Relaxed surfaces of FeTiO3 (R-3)

Miller indices refer to the conventional cell with roughly a = 5.1 Å, c = 14.0 Å. A slab's termination, or an adsorbate's site, needn't be the most stable one. Unless it was free, the lattice is the bulk crystal's, which may come from another functional.

A (0001) slab (6 Fe, 18 O and 6 Ti atoms, net moment 24 μB), relaxed in r2SCAN:
30
Lattice="5.0843 0 0 -2.5422 4.4031 0 0 0 27.9699" pbc="T T F"
Fe 0 0 7.942
O 1.845 0.036 8.31
O 4.131 1.58 8.31
O 1.65 2.787 8.31
Ti 0 2.935 9.187
Ti 2.542 1.468 9.567
O 0.871 1.592 10.501
O -1.599 2.853 10.501
O 0.728 4.362 10.501
Fe 0 0 11.452
Fe 0 2.935 11.938
O 1.582 0.069 12.884
O 4.234 1.336 12.884
O 1.811 2.999 12.884
Ti 2.542 1.468 13.741
Ti 0 0 14.228
O 3.393 0.132 15.086
O 0.96 1.399 15.086
O 3.273 2.872 15.086
Fe 0 2.935 16.032
Fe 2.542 1.468 16.518
O -0.728 1.509 17.469
O 1.599 3.018 17.469
O -0.871 4.279 17.469
Ti 0 0 18.403
Ti 0 2.935 18.783
O 0.697 1.432 19.66
O -1.65 3.084 19.66
O 0.954 4.291 19.66
Fe 2.542 1.468 20.028

A (10-17) slab (12 Fe, 36 O and 12 Ti atoms, net moment 48 μB), relaxed in r2SCAN:
60
Lattice="5.0843 0 0 -2.5422 11.2505 0 0 0 26.2251" pbc="T T F"
O -1.564 8.594 7.454
O 0.784 9.691 7.787
Fe 2.478 0.101 8.151
O 0.613 0.038 8.464
Ti -0.218 8.014 8.603
Ti 2.446 9.523 8.56
O -0.721 6.235 8.785
O 3.372 1.512 9.064
O 1.611 7.795 9.31
O 0.757 2.751 9.634
Fe 0.012 4.552 9.606
Fe 2.562 6.139 9.672
O -1.077 8.93 9.947
Ti -0.083 0.913 10.17
O 3.154 4.208 10.272
Ti 2.439 2.46 10.377
O 1.727 10.387 10.435
O 1.001 5.521 11.02
O 1.578 0.72 11.057
Fe 2.46 8.433 11.247
Fe -0.031 10.165 11.325
O 4.047 1.795 11.583
O 3.358 6.59 11.579
O 0.704 8.134 12.108
Ti 2.51 4.825 12.225
O 1.804 3.087 12.3
Ti -0.031 6.385 12.344
O -1.532 9.554 12.651
O -0.857 4.573 12.987
Fe 2.612 1.309 13.062
Fe -0.069 2.712 13.164
O 0.857 10.699 13.238
O 1.532 5.718 13.574
O 0.738 0.933 13.925
Ti 0.031 8.886 13.882
Ti 2.574 10.447 14
O -0.704 7.137 14.117
O 3.58 2.226 14.643
O 1.726 8.681 14.646
Fe 0.031 5.106 14.9
Fe 2.624 6.839 14.978
O 0.964 3.301 15.168
O -1.001 9.75 15.205
Ti 0.103 1.561 15.848
O 3.358 4.884 15.79
O 1.931 11.063 15.953
Ti 2.625 3.108 16.055
O 1.077 6.341 16.278
O 1.786 1.27 16.591
Fe 2.522 9.132 16.553
Fe -0.012 10.719 16.62
O -1.611 7.477 16.915
O 4.254 2.509 17.161
O 0.721 9.036 17.44
Ti 0.218 7.258 17.622
Ti 2.638 5.748 17.665
O 1.929 3.983 17.761
Fe 0.065 3.92 18.074
O -0.784 5.581 18.438
O 1.564 6.677 18.771

A (10-14) slab (8 Fe, 24 O and 8 Ti atoms, net moment 32 μB), relaxed in r2SCAN:
40
Lattice="5.0843 0 0 0 7.4489 0 0 0 25.3838" pbc="T T F"
O 0.955 6.166 7.432
O 1.795 3.502 8.149
O 3.279 7.262 8.108
Ti 2.285 5.284 8.384
Fe 2.51 1.578 8.53
Ti 4.93 6.801 8.721
Fe 0.007 3.202 8.97
O 4.127 4.914 8.969
O 0.6 1.089 9.079
O 1.47 5.799 9.939
O 3.541 2.237 10.09
O 4.306 7 10.772
O 0.839 3.118 10.905
Fe 5.009 4.962 11.039
Ti 5.058 1.247 11.068
Ti 2.524 2.697 11.623
Fe 2.52 6.457 11.602
O 1.683 0.831 11.806
O 3.257 4.465 11.833
O 4.119 1.806 12.616
O 0.965 5.643 12.768
O 1.827 2.983 13.551
O 3.402 6.618 13.577
Fe 2.564 0.992 13.782
Ti 2.561 4.752 13.761
Fe 0.076 2.487 14.345
Ti 0.026 6.202 14.316
O 4.245 4.331 14.479
O 0.779 0.449 14.611
O 1.543 5.211 15.294
O 3.614 1.65 15.445
O 4.485 6.36 16.304
O 0.957 2.535 16.415
Fe 5.077 4.247 16.414
Ti 0.154 0.648 16.663
Fe 2.574 5.871 16.854
Ti 2.8 2.165 17
O 3.289 3.947 17.235
O 1.805 0.187 17.276
O 4.129 1.283 17.951

A (20-25) slab (14 Fe, 42 O and 14 Ti atoms, net moment 56 μB), relaxed in r2SCAN:
70
Lattice="5.0843 0 0 -2.5422 11.7443 0 0 0 27.4259" pbc="T T F"
O 0.837 0.292 7.371
O -1.099 9.322 7.517
Ti -0.398 10.86 8.057
O 3.221 1.125 8.241
Fe 2.42 8.748 8.374
O 1.422 10.392 8.511
Ti 4.824 0.445 8.756
Fe 2.484 2.604 9.14
O 1.184 7.333 9.07
O 1.801 4.508 9.189
O 0.548 2.009 9.625
O -1.152 11.01 9.723
Fe -0.003 3.933 9.926
Ti 2.407 6.068 9.888
O -1.668 8.06 10.026
O -0.86 5.637 10.284
Ti -0.005 7.515 10.584
Fe 2.538 9.85 10.681
O 3.47 2.821 10.843
O 4.227 0.045 10.87
O 0.703 9.099 11.309
O 1.504 6.282 11.458
Fe -0.103 11.11 11.51
Ti -0.065 1.618 11.561
O 0.791 3.496 11.846
O 1.625 1.078 12.198
Ti 2.478 2.92 12.424
Fe -0.03 5.247 12.45
O -1.554 9.997 12.531
O -0.721 7.258 12.551
O 3.244 4.582 13.042
O 4.075 1.8 13.18
Fe 2.511 6.577 13.298
Ti -0.003 8.837 13.28
O 0.85 10.715 13.518
O 1.692 8.277 13.908
Fe 2.573 0.671 14.128
Ti 2.545 10.155 14.146
O 1.009 5.447 14.246
O 1.84 2.666 14.383
O -0.988 8.996 14.895
O -1.821 11.734 14.875
Fe 0.03 2.001 14.976
Ti 2.606 4.328 15.002
O 3.46 6.17 15.228
O -0.791 3.752 15.579
Ti 0.065 5.63 15.865
Fe 2.645 7.882 15.916
O 3.58 0.966 15.968
O 1.839 9.893 16.117
O 1.614 4.427 16.583
O 0.858 7.203 16.556
Fe 0.004 9.142 16.745
Ti 2.547 11.477 16.842
O 0.86 1.611 17.141
O -0.874 10.933 17.4
Ti 2.678 1.18 17.538
Fe 0.003 3.315 17.5
O -1.39 7.982 17.703
O -0.548 5.238 17.801
O 3.283 2.74 18.237
Fe 2.6 4.644 18.286
O 1.359 11.659 18.356
Ti 0.26 6.803 18.67
O 1.12 8.6 18.915
Fe 0.122 10.244 19.052
O 1.863 6.123 19.185
Ti 2.94 8.132 19.369
O -1.443 9.67 19.908
O -0.837 6.956 20.055
